Relaxed surfaces of Ni3CuO (Pm-3m)

Miller indices refer to the conventional cell with roughly a = 3.9 Å. A slab's termination, or an adsorbate's site, needn't be the most stable one. Unless it was free, the lattice is the bulk crystal's, which may come from another functional.

A (310) slab with CH3 added as an adsorbate (1 C, 16 Cu, 3 H, 48 Ni and 16 O atoms, net moment 1.5 μB), relaxed in r2SCAN with the first 40 atoms held:
84
Lattice="7.4882 0 0 -0.31 11.9092 0 0 0 22.9627" pbc="T T F"
O 1.866 5.922 5.776
O 5.61 5.923 5.777
Cu 3.754 0.137 6.072
Cu 0.011 0.152 6.066
Ni -0.005 5.803 6.053
Ni 3.738 5.802 6.056
Ni 1.877 1.812 6.391
Ni 5.605 1.815 6.39
Ni 1.758 7.545 6.668
Ni 5.502 7.549 6.658
O 1.635 9.416 6.948
O 5.379 9.419 6.952
Ni -0.236 9.478 7.04
Ni 3.509 9.482 7.039
Cu -0.025 3.419 7.076
Cu 3.719 3.424 7.08
Ni 1.835 5.2 7.48
Ni 5.579 5.201 7.48
Ni 1.579 11.222 7.507
Ni 5.331 11.225 7.51
O 1.861 1.103 8.212
O 5.615 1.107 8.202
Ni -0.004 1.156 8.235
Ni 3.74 1.158 8.236
Cu -0.128 7.072 8.263
Cu 3.621 7.074 8.264
Ni 1.833 2.93 8.761
Ni 5.577 2.93 8.761
Ni 1.678 8.884 8.761
Ni 5.422 8.884 8.761
Ni -0.077 4.706 9.349
O 1.795 4.706 9.349
Ni 3.667 4.706 9.349
O 5.539 4.706 9.349
Cu -0.232 10.661 9.349
Cu 3.512 10.661 9.349
Ni 1.911 0.529 9.937
Ni 5.655 0.529 9.937
Ni 1.756 6.483 9.937
Ni 5.5 6.483 9.937
Ni 3.573 8.244 10.539
Ni -0.167 8.252 10.526
O 1.703 8.274 10.536
O 5.451 8.276 10.521
Cu -0.009 2.33 10.552
Cu 3.731 2.336 10.553
Ni 1.649 10.077 11.106
Ni 5.401 10.072 11.114
Ni 1.821 4.078 11.151
Ni 5.571 4.079 11.155
Cu 3.659 5.849 11.662
Cu -0.08 5.867 11.685
Ni -0.252 11.843 11.678
Ni 3.491 11.842 11.662
O 1.622 11.905 11.687
O 5.358 11.886 11.677
Ni 5.484 7.645 12.32
Ni 5.647 1.747 12.393
Ni 1.896 1.763 12.387
Ni 1.704 7.71 12.352
Cu -0.182 9.474 12.727
Cu 3.528 9.497 12.717
Ni -0.007 3.436 12.906
Ni 3.733 3.481 12.911
O 5.604 3.545 12.948
O 1.864 3.556 12.944
Ni 5.565 5.348 13.379
Ni 1.817 5.374 13.362
Ni 1.628 11.234 13.506
Ni 5.304 11.23 13.543
Ni 0.007 0.949 13.801
Ni 3.64 7.182 13.811
Cu 3.775 0.985 13.861
Ni -0.108 7.19 13.922
O 1.754 7.085 14.134
O 5.509 7.05 14.18
Ni 5.404 9.008 14.303
Ni 1.692 9.107 14.478
Cu 7.199 10.598 14.824
Ni 3.512 10.574 14.863
C 2.221 9.69 16.28
H 3.085 10.361 16.583
H 2.458 8.725 16.737
H 1.379 10.15 16.801

A (100) slab with OH added as an adsorbate (4 Cu, 1 H, 12 Ni and 5 O atoms), relaxed in RPBE with the first 10 atoms held:
22
Lattice="5.4059 0 0 0 5.4059 0 0 0 19.8738" pbc="T T F"
O 2.703 0 5.697
O 0 2.703 5.697
Ni 1.351 1.351 5.981
Ni 4.054 1.351 5.981
Ni 1.351 4.054 5.981
Ni 4.054 4.054 5.981
Cu 0 0 7.731
Ni 2.703 0 7.731
Ni 0 2.703 7.731
Cu 2.703 2.703 7.731
Ni 4.06 4.06 9.396
Ni 1.348 1.348 9.568
Ni 4.038 1.357 9.673
O 5.394 2.704 9.739
Ni 1.357 4.038 9.673
O 2.704 5.394 9.739
Cu 0.218 0.218 11.415
Cu 2.405 2.405 11.49
Ni 4.954 3.113 11.569
Ni 3.113 4.954 11.569
O 3.915 3.915 13.007
H 4.441 4.441 13.635

A (100) slab with OH added as an adsorbate (4 Cu, 1 H, 12 Ni and 5 O atoms), relaxed in RPBE with the first 10 atoms held:
22
Lattice="5.4059 0 0 0 5.4059 0 0 0 19.8738" pbc="T T F"
O 2.703 0 5.697
O 0 2.703 5.697
Ni 1.351 1.351 5.981
Ni 4.054 1.351 5.981
Ni 1.351 4.054 5.981
Ni 4.054 4.054 5.981
Cu 0 0 7.731
Ni 2.703 0 7.731
Ni 0 2.703 7.731
Cu 2.703 2.703 7.731
Ni 1.343 1.368 9.591
Ni 4.061 1.363 9.597
O 5.401 2.732 9.621
O 2.701 0.001 9.689
Ni 4.02 4.048 9.688
Ni 1.377 4.05 9.666
Cu 0.016 5.39 11.376
Ni 5.401 2.705 11.495
Ni 2.693 0.323 11.57
Cu 2.672 2.88 11.613
O 2.788 1.414 13.094
H 1.973 1.363 13.623

A (100) slab with OH added as an adsorbate (4 Cu, 1 H, 12 Ni and 5 O atoms), relaxed in RPBE with the first 10 atoms held:
22
Lattice="5.4059 0 0 0 5.4059 0 0 0 19.8738" pbc="T T F"
O 2.703 0 5.697
O 0 2.703 5.697
Ni 1.351 1.351 5.981
Ni 4.054 1.351 5.981
Ni 1.351 4.054 5.981
Ni 4.054 4.054 5.981
Cu 0 0 7.731
Ni 2.703 0 7.731
Ni 0 2.703 7.731
Cu 2.703 2.703 7.731
Ni 1.346 1.355 9.636
Ni 4.051 1.351 9.611
Ni 1.347 4.054 9.639
Ni 4.054 4.055 9.628
O 2.695 5.405 9.617
O 5.403 2.704 9.707
Cu 5.393 0.024 11.4
Cu 2.716 2.694 11.39
Ni 2.71 0.005 11.494
Ni 5.372 2.707 11.63
O 0.107 2.87 13.406
H 4.83 2.349 13.865

A (211) slab (14 Cu, 42 Ni and 14 O atoms, net moment 2.1 μB), relaxed in r2SCAN with the first 24 atoms held:
70
Lattice="5.3495 0 0 -0.2169 12.8784 0 0 0 24.7992" pbc="T T F"
Ni 1.392 2.11 10.877
Ni 4.066 2.11 10.877
Ni 1.283 8.55 10.877
Ni 3.958 8.55 10.877
O 2.729 3.176 11.638
Ni 0 6.396 11.638
Cu 2.675 6.396 11.638
O 2.621 9.616 11.638
Ni -0.108 12.835 11.638
Cu 2.566 12.835 11.638
Ni 1.392 4.242 12.4
Ni 4.066 4.242 12.4
Ni 1.283 10.682 12.4
Ni 3.958 10.682 12.4
Cu 0.108 2.089 13.161
Ni 2.783 2.089 13.161
O 0.054 5.308 13.161
Cu 0 8.528 13.161
Ni 2.675 8.528 13.161
O -0.054 11.748 13.161
Ni 1.392 6.374 13.922
Ni 4.066 6.374 13.922
Ni 1.283 12.814 13.922
Ni 3.958 12.814 13.922
O 3.836 11.804 6.603
O 0.009 3.205 7.141
Cu -0.01 12.648 7.339
Ni 2.445 12.576 7.414
Ni 1.328 4.035 8.042
Ni 3.936 10.655 8.008
Ni 4.044 4.01 8.07
Ni 1.179 10.656 8.17
Ni 0.042 2.016 8.488
O 2.665 5.297 8.498
Cu 2.702 1.954 8.675
Cu 2.611 8.64 8.724
Ni -0.121 8.757 8.662
Ni 1.378 6.423 9.309
Ni 3.938 6.421 9.293
Ni 1.286 12.764 9.435
Ni 3.781 12.798 9.454
O -0.028 7.413 10.036
O 0.057 1.045 10.128
Ni 2.68 4.303 10.112
Ni 2.641 10.798 10.066
Cu 0.026 4.279 10.187
Cu -0.111 10.722 10.216
Cu 2.65 10.657 14.574
O 2.85 1.013 14.659
Ni 0.094 4.198 14.698
Cu 2.768 4.231 14.67
O 2.718 7.479 14.738
Ni -0.046 10.571 14.708
Ni 1.455 2.088 15.358
Ni 4.219 2.061 15.435
Ni 1.352 8.521 15.501
Ni 4.113 8.484 15.517
Cu 0.086 6.308 16.072
Cu -0.057 12.752 16.115
Ni 2.765 6.341 16.234
O 0.105 3.231 16.336
Ni 2.65 12.742 16.282
O 0.06 9.56 16.388
Ni 1.492 10.823 16.689
Ni 3.912 10.763 16.673
Ni 1.526 4.25 16.983
Ni 4.063 4.283 16.962
Ni 0.408 1.755 17.524
Cu 2.86 2.086 17.453
O 2.79 5.297 17.67

A (100) slab (6 Cu, 18 Ni and 6 O atoms), relaxed in r2SCAN with the first 10 atoms held:
30
Lattice="5.2399 0 0 0 5.3495 0 0 0 23.4963" pbc="T T F"
Ni 1.31 1.066 10.813
Ni 3.93 1.066 10.813
O 0 2.404 10.813
Ni 1.31 3.741 10.813
Ni 3.93 3.741 10.813
O 2.62 5.078 10.813
Ni 0 2.349 12.684
Cu 2.62 2.349 12.684
Cu 0 5.024 12.684
Ni 2.62 5.024 12.684
O 0 2.525 6.963
O 2.62 5.199 6.963
Ni 1.304 1.185 7.253
Ni 3.936 1.185 7.253
Ni 1.316 3.86 7.253
Ni 3.924 3.86 7.253
Ni 0 2.452 8.903
Ni 2.62 5.127 8.903
Cu 2.62 2.461 9.006
Cu 0 5.136 9.006
O 0 2.304 14.533
O 2.62 4.979 14.533
Ni 1.311 0.968 14.572
Ni 3.929 0.968 14.572
Ni 1.309 3.643 14.572
Ni 3.931 3.643 14.572
Cu 2.62 2.298 16.306
Cu 0 4.973 16.306
Ni 0 2.285 16.484
Ni 2.62 4.96 16.484

A (210) slab (14 Cu, 42 Ni and 14 O atoms), relaxed in r2SCAN with the first 24 atoms held:
70
Lattice="7.4882 0 0 3.5116 8.4379 0 0 0 25.7621" pbc="T T F"
Ni 1.833 4.118 11.221
Ni 5.577 4.118 11.221
Cu 3.589 8.337 11.221
Cu 7.333 8.337 11.221
Ni 1.911 1.576 12.051
Ni 5.655 1.576 12.051
Ni 3.667 5.795 12.051
O 5.539 5.795 12.051
Ni 7.411 5.795 12.051
O 9.283 5.795 12.051
Cu 3.744 3.254 12.881
Cu 7.488 3.254 12.881
Ni 5.5 7.473 12.881
Ni 9.244 7.473 12.881
O 1.95 0.712 13.711
Ni 3.822 0.712 13.711
O 5.694 0.712 13.711
Ni 7.566 0.712 13.711
Ni 5.577 4.931 13.711
Ni 9.322 4.931 13.711
Ni 1.911 2.39 14.541
Ni 5.655 2.39 14.541
Cu 3.667 6.609 14.541
Cu 7.411 6.609 14.541
O 1.932 4.128 7.049
O 5.676 4.128 7.049
Ni 3.803 3.99 7.302
Ni 7.548 3.99 7.302
Ni 5.584 5.645 8.096
Ni 9.328 5.645 8.096
Cu 3.79 1.586 8.163
Cu 7.534 1.586 8.163
Ni 1.909 3.217 8.652
Ni 5.653 3.217 8.652
O 5.466 7.435 8.654
O 9.21 7.435 8.654
Ni 3.596 7.495 8.747
Ni 7.34 7.495 8.747
Ni 1.919 0.696 9.503
Ni 5.663 0.696 9.503
Cu 3.7 4.948 9.648
Cu 7.444 4.948 9.648
O 1.885 2.409 10.385
Ni 3.756 2.443 10.443
O 5.629 2.409 10.385
Ni 7.5 2.443 10.443
Ni 5.499 6.681 10.375
Ni 9.243 6.681 10.375
O 1.877 4.047 15.335
O 5.621 4.047 15.335
Ni 3.748 4.091 15.287
Ni 7.492 4.091 15.287
Ni 5.55 8.28 15.471
Ni 9.294 8.28 15.471
Ni 5.549 5.87 16.031
Ni 9.293 5.87 16.031
Cu 3.759 1.742 16.139
Cu 7.503 1.742 16.139
Ni 3.72 7.555 17.085
Ni 7.464 7.555 17.085
Ni 1.857 3.494 17.223
Ni 5.601 3.494 17.223
Ni 1.852 1.168 17.476
Ni 5.596 1.168 17.476
O 5.596 7.753 17.509
O 9.34 7.753 17.509
Cu 3.73 4.916 17.614
Cu 7.474 4.916 17.614
Ni 5.605 6.054 18.362
Ni 9.349 6.054 18.362

A (211) slab (14 Cu, 42 Ni and 14 O atoms, net moment 0.2 μB), relaxed in r2SCAN with the first 26 atoms held:
70
Lattice="5.3495 0 0 -0.2169 12.8784 0 0 0 26.322" pbc="T T F"
Cu 0.108 2.089 11.638
Ni 2.783 2.089 11.638
O 0.054 5.308 11.638
Cu 0 8.528 11.638
Ni 2.675 8.528 11.638
O -0.054 11.748 11.638
Ni 1.392 6.374 12.4
Ni 4.066 6.374 12.4
Ni 1.283 12.814 12.4
Ni 3.958 12.814 12.4
O 2.837 1.001 13.161
Ni 0.108 4.221 13.161
Cu 2.783 4.221 13.161
O 2.729 7.44 13.161
Ni 0 10.66 13.161
Cu 2.675 10.66 13.161
Ni 1.5 2.067 13.922
Ni 4.175 2.067 13.922
Ni 1.392 8.506 13.922
Ni 4.066 8.506 13.922
O 0.163 3.133 14.684
Cu 0.108 6.353 14.684
Ni 2.783 6.353 14.684
O 0.054 9.572 14.684
Cu 0 12.792 14.684
Ni 2.675 12.792 14.684
O 2.51 11.827 7.214
Ni 1.212 12.739 8.029
Ni 3.836 12.715 8.017
O 0.052 1.058 8.496
O -0.03 7.437 8.619
Ni 2.624 10.687 8.582
Cu -0.066 10.657 8.775
Ni 4.046 8.455 9.347
Ni 1.241 8.458 9.353
Ni 1.367 2 9.485
Ni 4.072 2.014 9.486
O 2.711 3.181 10.049
O 2.638 9.508 10.029
Ni -0.029 6.419 10.089
Ni -0.11 12.851 10.107
Cu 2.567 12.787 10.203
Cu 2.688 6.419 10.261
Ni 1.405 4.237 10.86
Ni 4.039 4.232 10.859
Ni 1.314 10.639 10.898
Ni 3.937 10.663 10.893
Ni 4.143 4.24 15.439
Ni 1.395 10.628 15.445
Ni 1.514 4.229 15.474
Ni 4.067 10.602 15.486
Cu 2.886 2.018 16.101
Cu 2.761 8.506 16.233
O 2.739 11.71 16.162
Ni 0.136 1.974 16.257
O 2.816 5.373 16.365
Ni 0.118 8.448 16.376
Ni 4.338 6.452 16.846
Ni 1.287 6.461 16.851
Ni 1.278 12.847 16.888
Ni 4.132 12.851 16.869
Ni 2.916 3.926 17.624
Cu 0.177 4.129 17.596
Cu 0.058 10.771 17.608
Ni 2.657 10.648 17.747
Ni 1.598 2.055 18.164
Ni 4.241 2.054 18.325
Ni 0.364 0.062 18.923
Cu 2.82 0.007 18.97
O 4.323 0.861 19.7

A (210) slab (14 Cu, 42 Ni and 14 O atoms), relaxed in r2SCAN with the first 30 atoms held:
70
Lattice="7.4882 0 0 3.5116 8.4379 0 0 0 24.932" pbc="T T F"
Ni 1.833 4.118 10.391
Ni 5.577 4.118 10.391
Cu 3.589 8.337 10.391
Cu 7.333 8.337 10.391
Ni 1.911 1.576 11.221
Ni 5.655 1.576 11.221
Ni 3.667 5.795 11.221
O 5.539 5.795 11.221
Ni 7.411 5.795 11.221
O 9.283 5.795 11.221
Cu 3.744 3.254 12.051
Cu 7.488 3.254 12.051
Ni 5.5 7.473 12.051
Ni 9.244 7.473 12.051
O 1.95 0.712 12.881
Ni 3.822 0.712 12.881
O 5.694 0.712 12.881
Ni 7.566 0.712 12.881
Ni 5.577 4.931 12.881
Ni 9.322 4.931 12.881
Ni 1.911 2.39 13.711
Ni 5.655 2.39 13.711
Cu 3.667 6.609 13.711
Cu 7.411 6.609 13.711
O 1.872 4.067 14.541
Ni 3.744 4.067 14.541
O 5.616 4.067 14.541
Ni 7.488 4.067 14.541
Ni 5.5 8.286 14.541
Ni 9.244 8.286 14.541
Cu 3.73 1.745 7.319
Cu 7.475 1.745 7.319
Ni 5.617 5.617 7.49
Ni 9.361 5.617 7.49
Ni 1.855 3.28 7.815
Ni 5.599 3.28 7.815
O 5.407 7.52 7.767
O 9.151 7.52 7.767
Ni 3.54 7.53 7.944
Ni 7.284 7.53 7.944
Ni 1.862 0.757 8.612
Ni 5.606 0.757 8.612
Cu 3.718 4.829 8.765
Cu 7.462 4.829 8.765
O 1.858 2.411 9.572
Ni 3.729 2.417 9.628
O 5.602 2.411 9.572
Ni 7.473 2.417 9.628
Ni 5.468 6.747 9.551
Ni 9.212 6.747 9.551
Ni 5.552 5.87 15.229
Ni 9.296 5.87 15.229
Cu 3.804 1.585 15.351
Cu 7.548 1.585 15.351
Ni 3.667 7.537 16.216
Ni 7.411 7.537 16.216
Ni 1.842 3.422 16.338
Ni 5.586 3.422 16.338
O 5.542 7.686 16.362
O 9.286 7.686 16.362
Cu 3.705 4.996 16.823
Cu 7.449 4.996 16.823
Ni 1.928 0.954 17.021
Ni 5.672 0.954 17.021
Ni 5.572 6.19 17.578
Ni 9.316 6.19 17.578
Ni 3.755 2.61 17.693
Ni 7.499 2.61 17.693
O 1.877 2.513 17.947
O 5.621 2.513 17.947

A (111) slab (12 Cu, 36 Ni and 12 O atoms), relaxed in r2SCAN:
60
Lattice="5.2399 0 0 0 9.328 0 0 0 27.0178" pbc="T T F"
O 0 6.189 7.106
Ni 1.254 5.417 8.108
Ni 3.986 5.417 8.108
Ni 0 7.646 8.127
Ni 1.467 0.85 8.266
Ni 3.772 0.85 8.266
Ni 2.62 2.858 8.263
Cu 0 3.013 8.269
Cu 2.62 7.728 8.272
O 2.62 4.618 9.1
O 0 9.244 9.085
Ni 0 1.438 10.317
Ni 1.317 3.835 10.294
Ni 3.923 3.835 10.294
Cu 0 6.133 10.296
Ni 2.62 6.107 10.282
Ni 1.289 8.479 10.276
Ni 3.951 8.479 10.276
Cu 2.62 1.475 10.39
O 2.62 7.662 11.347
O 0 3.015 11.372
Ni 0 4.542 12.446
Cu 2.62 4.546 12.435
Ni 1.312 6.87 12.427
Ni 3.928 6.87 12.427
Cu 0 9.2 12.422
Ni 2.62 9.198 12.434
Ni 1.303 2.219 12.452
Ni 3.937 2.219 12.452
O 2.62 1.411 13.51
O 0 6.075 13.51
Ni 1.303 0.602 14.568
Ni 3.937 0.602 14.568
Cu 0 2.95 14.597
Ni 2.62 2.952 14.586
Ni 1.312 5.28 14.592
Ni 3.928 5.28 14.592
Ni 0 7.608 14.574
Cu 2.62 7.604 14.584
O 0 9.135 15.648
O 2.62 4.488 15.673
Cu 2.62 1.347 16.629
Ni 0 1.384 16.702
Ni 1.289 3.671 16.743
Ni 3.951 3.671 16.743
Cu 0 6.016 16.724
Ni 2.62 6.042 16.737
Ni 1.317 8.314 16.725
Ni 3.923 8.314 16.725
O 0 2.906 17.935
O 2.62 7.531 17.919
Cu 2.62 4.422 18.748
Cu 0 9.137 18.75
Ni 1.468 1.972 18.754
Ni 3.772 1.972 18.754
Ni 2.62 9.292 18.755
Ni 0 4.504 18.893
Ni 1.254 6.733 18.912
Ni 3.985 6.733 18.912
O 0 5.961 19.914

A (111) slab (6 Cu, 18 Ni and 6 O atoms, net moment 1.2 μB), relaxed in r2SCAN with the first 10 atoms held:
30
Lattice="5.2399 0 0 2.6199 4.664 0 0 0 25.9446" pbc="T T F"
O 5.24 3.006 11.363
Ni 1.31 2.208 12.436
Ni 3.93 2.208 12.436
Cu 2.62 4.54 12.436
Ni 5.24 4.54 12.436
O 2.62 1.41 13.509
Ni 1.31 0.611 14.582
Ni 3.93 0.611 14.582
Ni 2.62 2.943 14.582
Cu 5.24 2.943 14.582
O 2.62 1.528 7.13
Ni 1.359 0.77 8.133
Ni 3.881 0.77 8.133
Ni 2.62 2.985 8.149
Cu 5.24 3.04 8.297
O 2.62 4.592 9.113
Ni 5.24 1.441 10.304
Cu 2.62 1.471 10.308
Ni 3.916 3.826 10.301
Ni 6.564 3.826 10.301
O 2.62 4.481 15.654
Cu 2.62 1.344 16.632
Ni 5.24 1.393 16.731
Ni 3.945 3.66 16.747
Ni 6.534 3.66 16.747
O 5.24 2.88 17.989
Ni 1.481 1.961 18.743
Ni 3.759 1.961 18.743
Cu 2.62 4.44 18.767
Ni 5.24 4.619 18.756

A (311) slab (10 Cu, 30 Ni and 10 O atoms, net moment 0.2 μB), relaxed in r2SCAN with the first 20 atoms held:
50
Lattice="5.3495 0 0 2.5663 8.7054 0 0 0 24.8403" pbc="T T F"
O 5.404 6.292 10.449
Ni 2.783 3.122 11.012
Cu 5.458 3.122 11.012
Ni 4.066 7.475 11.012
Ni 6.741 7.475 11.012
O 2.729 8.657 11.575
Ni 1.5 1.135 12.139
Ni 4.175 1.135 12.139
Cu 2.783 5.487 12.139
Ni 5.458 5.487 12.139
O 2.837 2.318 12.702
Ni 1.5 3.5 13.265
Ni 4.175 3.5 13.265
Ni 2.783 7.853 13.265
Cu 5.458 7.853 13.265
O 5.512 4.683 13.828
Ni 2.892 1.513 14.391
Cu 5.566 1.513 14.391
Ni 4.175 5.866 14.391
Ni 6.85 5.866 14.391
O 5.331 7.925 7.107
Ni 4.072 0.195 7.83
Ni 2.633 4.942 7.767
Ni 1.477 0.207 7.866
Cu 5.416 4.654 7.895
O 5.442 1.47 8.096
Ni 5.368 6.973 8.625
Ni 1.371 2.698 8.709
Ni 4.148 2.673 8.722
Cu 2.699 7.073 8.885
O 2.766 3.772 9.263
Cu 2.814 0.76 9.948
Ni 5.485 0.772 9.864
Ni 4.044 5.077 9.907
Ni 6.784 5.078 9.965
O 2.849 7.046 14.95
Cu 2.853 3.875 15.382
Ni 6.821 8.279 15.421
Ni 5.506 3.837 15.536
Ni 4.196 8.281 15.514
O 2.893 0.89 16.162
Cu 5.489 6.284 16.542
Ni 1.548 2.017 16.736
Ni 4.292 1.975 16.741
Ni 2.771 6.417 16.854
O 5.582 3.184 17.364
Ni 1.676 4.479 17.383
Ni 4.093 4.473 17.389
Cu 0.305 0.024 17.532
Ni 5.751 8.379 17.62

A (210) slab (14 Cu, 42 Ni and 14 O atoms), relaxed in r2SCAN:
70
Lattice="7.4882 0 0 3.5116 8.4379 0 0 0 25.7621" pbc="T T F"
O 5.61 4.338 7.345
Cu 3.6 6.889 7.354
Ni 5.64 2.482 7.624
O 1.872 4.153 7.835
Ni 5.722 0.1 7.911
Ni 3.746 4.33 7.862
Ni 1.821 0.17 7.992
Ni 7.419 4.014 8.151
Ni 5.572 5.77 8.521
Ni 9.28 5.761 8.684
Cu 3.784 1.543 8.811
Cu 7.522 1.548 8.814
Ni 1.917 3.222 9.404
O 5.512 7.396 9.51
O 9.185 7.446 9.531
Ni 7.346 7.475 9.51
Ni 5.489 3.571 9.677
Ni 3.607 7.52 9.654
Ni 1.962 0.7 10.43
Ni 5.662 0.711 10.442
Cu 3.624 5.009 10.39
Cu 7.453 4.995 10.428
O 1.888 2.445 11.15
Ni 3.76 2.458 11.223
Ni 7.503 2.461 11.189
Ni 5.54 6.588 11.186
Ni 9.246 6.641 11.217
O 5.634 2.398 11.254
Ni 1.843 4.113 12.026
Cu 7.342 8.315 12.049
Ni 5.59 4.088 12.103
Cu 3.592 8.337 12.068
Ni 5.666 1.544 12.91
Ni 1.903 1.605 12.852
Ni 3.666 5.799 12.865
O 5.54 5.794 12.882
Ni 7.414 5.789 12.898
O 9.284 5.793 12.881
Cu 3.739 3.272 13.714
Cu 7.489 3.25 13.693
Ni 5.49 7.499 13.66
Ni 9.238 7.474 13.735
Ni 3.809 0.691 14.538
O 1.936 0.752 14.508
Ni 9.324 4.946 14.546
O 5.681 0.703 14.612
Ni 7.554 0.688 14.572
Ni 5.541 4.999 14.576
Ni 1.908 2.439 15.319
Ni 5.608 2.449 15.331
Cu 3.629 6.593 15.336
Cu 7.456 6.579 15.373
Ni 7.474 4.067 16.108
Ni 5.591 8.021 16.088
O 1.896 4.141 16.232
Ni 3.736 4.112 16.253
O 5.569 4.191 16.252
Ni 9.164 8.365 16.357
Cu 7.537 1.599 16.947
Cu 3.786 1.606 16.951
Ni 9.289 5.827 17.078
Ni 5.512 5.817 17.24
Ni 3.663 7.571 17.615
Ni 1.848 3.048 17.849
Ni 5.751 2.978 17.769
Ni 7.336 7.262 17.897
O 9.21 7.435 17.927
Ni 1.93 0.668 18.143
Cu 7.482 4.697 18.408
O 5.471 7.25 18.416
